Relaxed surfaces of Ac2GaN3 (Cmc21)

Miller indices refer to the conventional cell with roughly a = 13.1 Å, b = 5.4 Å, c = 5.6 Å. A slab's termination, or an adsorbate's site, needn't be the most stable one. Unless it was free, the lattice is the bulk crystal's, which may come from another functional.

A (310) slab (16 Ac, 8 Ga and 24 N atoms), relaxed in r2SCAN+rVV10 with the first 22 atoms held:
48
Lattice="5.8513 0 0 0 10.7558 0 0 0 28.0097" pbc="T T F"
Ga 2.858 2.131 11.612
N 5.615 5.418 11.574
Ac 2.96 9.663 11.632
N 5.615 9.234 11.905
N 4.453 1.273 12.211
N 1.527 0.955 12.433
N 2.689 3.75 12.739
Ga 5.783 0.097 13.032
Ac 0.034 3.321 13.012
N 2.689 7.567 13.07
Ac 0.034 7.162 13.378
Ac 2.96 1.002 14.631
N 5.615 0.597 14.94
Ac 2.96 4.843 14.997
Ga 2.858 8.066 14.978
N 5.615 4.414 15.271
N 4.453 7.208 15.577
N 1.527 6.89 15.799
N 2.689 9.685 16.104
N 2.689 2.746 16.436
Ga 5.783 6.032 16.398
Ac 0.034 9.256 16.378
Ac 2.993 10.646 7.9
Ac 3.167 3.765 8.219
N 5.223 10.295 8.334
Ga 2.829 7.018 8.622
N 4.439 6.181 8.76
N 5.303 3.362 9.003
N 1.676 5.646 9.12
N 2.503 8.732 9.284
Ac 5.782 8.25 9.503
N 2.703 1.629 9.62
Ga 5.803 5.041 9.634
Ac 0.005 1.266 9.982
Ac 3.005 5.738 11.386
Ac 0.08 2.425 16.624
Ac 2.93 6.897 18.028
Ga 2.877 3.123 18.376
N 5.628 6.535 18.39
Ac 2.856 10.669 18.507
N 5.429 10.187 18.726
N 4.602 2.517 18.89
N 2.378 4.801 19.007
N 1.513 1.983 19.25
Ga 5.755 1.146 19.388
N 2.297 8.624 19.675
Ac 0.241 4.399 19.79
Ac 0.067 8.273 20.11
